Relaxed structures from a DFT study of BF3 adsorbed on Si(111), with one H on each top Si atom

They can include metastable forms and reference structures, such as a clean host or a free molecule. Learned potentials proposed many of the starting structures, and made any amorphous part.

A slab (BF3H18Si54), relaxed in r2SCAN+rVV10 with the first 27 atoms held:
76
Lattice="11.531 0 0 -5.7655 9.9862 0 0 0 27" pbc="T T F"
H 1.922 1.11 5
H 5.766 1.11 5
H 9.609 1.11 5
H 0 4.438 5
H 3.844 4.438 5
H 7.687 4.438 5
H -1.922 7.767 5
H 1.922 7.767 5
H 5.766 7.767 5
Si 1.922 1.11 6.496
Si 5.766 1.11 6.496
Si 9.609 1.11 6.496
Si 0 4.438 6.496
Si 3.844 4.438 6.496
Si 7.687 4.438 6.496
Si -1.922 7.767 6.496
Si 1.922 7.767 6.496
Si 5.766 7.767 6.496
Si 0 0 7.28
Si 3.844 0 7.28
Si 7.687 0 7.28
Si -1.922 3.329 7.28
Si 1.922 3.329 7.28
Si 5.766 3.329 7.28
Si -3.844 6.657 7.28
Si 0 6.657 7.28
Si 3.844 6.657 7.28
Si 3.841 0.001 9.626
Si 7.689 0 9.629
Si 11.53 0 9.63
Si -1.922 3.329 9.629
Si 1.922 3.328 9.628
Si 5.766 3.33 9.629
Si 0 6.656 9.629
Si 3.845 6.658 9.631
Si 7.686 6.657 9.63
Si 0 2.219 10.416
Si 3.845 2.218 10.412
Si 7.688 2.219 10.416
Si -1.922 5.547 10.416
Si 1.923 5.546 10.416
Si 5.766 5.548 10.421
Si -3.844 8.876 10.413
Si -0.001 8.877 10.407
Si 3.844 8.876 10.422
Si 0.001 2.219 12.767
Si 3.844 2.217 12.762
Si 7.688 2.22 12.767
Si -1.922 5.547 12.768
Si 1.924 5.538 12.768
Si 5.765 5.548 12.775
Si -3.844 8.877 12.763
Si -0.009 8.881 12.755
Si 3.849 8.88 12.779
Si 1.923 1.109 13.528
Si 5.766 1.109 13.527
Si 9.61 1.115 13.536
Si -0.001 4.437 13.532
Si 3.847 4.431 13.533
Si 7.688 4.437 13.533
Si -1.923 7.766 13.527
Si 1.914 7.766 13.498
Si 5.772 7.767 13.537
H 1.926 1.108 15.023
H 5.765 1.101 15.023
H 9.613 1.125 15.03
H 0.002 4.439 15.027
H 3.843 4.407 15.026
H 7.692 4.435 15.028
H -1.917 7.772 15.023
H 1.857 7.771 14.996
H 5.792 7.779 15.03
F 3.738 6.662 16.623
F 3.416 8.899 16.89
B 2.984 7.664 17.02
F 1.837 7.427 17.613

A slab (BF3H18Si54), relaxed in r2SCAN+rVV10 with the first 27 atoms held:
76
Lattice="11.531 0 0 -5.7655 9.9862 0 0 0 27" pbc="T T F"
H 1.922 1.11 5
H 5.766 1.11 5
H 9.609 1.11 5
H 0 4.438 5
H 3.844 4.438 5
H 7.687 4.438 5
H -1.922 7.767 5
H 1.922 7.767 5
H 5.766 7.767 5
Si 1.922 1.11 6.496
Si 5.766 1.11 6.496
Si 9.609 1.11 6.496
Si 0 4.438 6.496
Si 3.844 4.438 6.496
Si 7.687 4.438 6.496
Si -1.922 7.767 6.496
Si 1.922 7.767 6.496
Si 5.766 7.767 6.496
Si 0 0 7.28
Si 3.844 0 7.28
Si 7.687 0 7.28
Si -1.922 3.329 7.28
Si 1.922 3.329 7.28
Si 5.766 3.329 7.28
Si -3.844 6.657 7.28
Si 0 6.657 7.28
Si 3.844 6.657 7.28
Si 3.844 -0.001 9.629
Si 7.687 -0.001 9.628
Si -1.923 3.33 9.63
Si 1.923 3.329 9.629
Si 5.765 3.328 9.629
Si -3.843 6.656 9.63
Si -0.001 6.657 9.631
Si 3.844 6.658 9.629
Si 5.766 9.983 9.627
Si 0 2.216 10.409
Si 3.845 2.218 10.416
Si 7.688 2.218 10.415
Si -1.922 5.547 10.424
Si 1.923 5.548 10.415
Si 5.766 5.547 10.416
Si -3.843 8.875 10.416
Si 0.001 8.876 10.416
Si 3.844 8.876 10.416
Si 0 2.209 12.757
Si 3.845 2.218 12.767
Si 7.687 2.218 12.765
Si 5.765 5.548 12.766
Si -1.929 5.55 12.781
Si 1.928 5.552 12.767
Si -3.843 8.875 12.767
Si 0.001 8.876 12.767
Si 3.844 8.875 12.767
Si 1.923 1.108 13.528
Si 5.767 1.108 13.53
Si 9.608 1.109 13.528
Si 0.004 4.431 13.501
Si 3.846 4.436 13.531
Si 7.681 4.433 13.535
Si -1.92 7.772 13.536
Si 1.923 7.769 13.534
Si 5.767 7.766 13.531
H 1.917 1.111 15.024
H 5.768 1.109 15.025
H 9.615 1.114 15.024
H 0.028 4.389 14.999
H 3.844 4.438 15.027
H 7.665 4.423 15.028
H -1.92 7.788 15.03
H 1.928 7.772 15.028
H 5.767 7.766 15.026
F -1.878 5.456 16.707
F 0.231 6.273 16.945
B -0.628 5.287 17.076
F -0.257 4.159 17.636
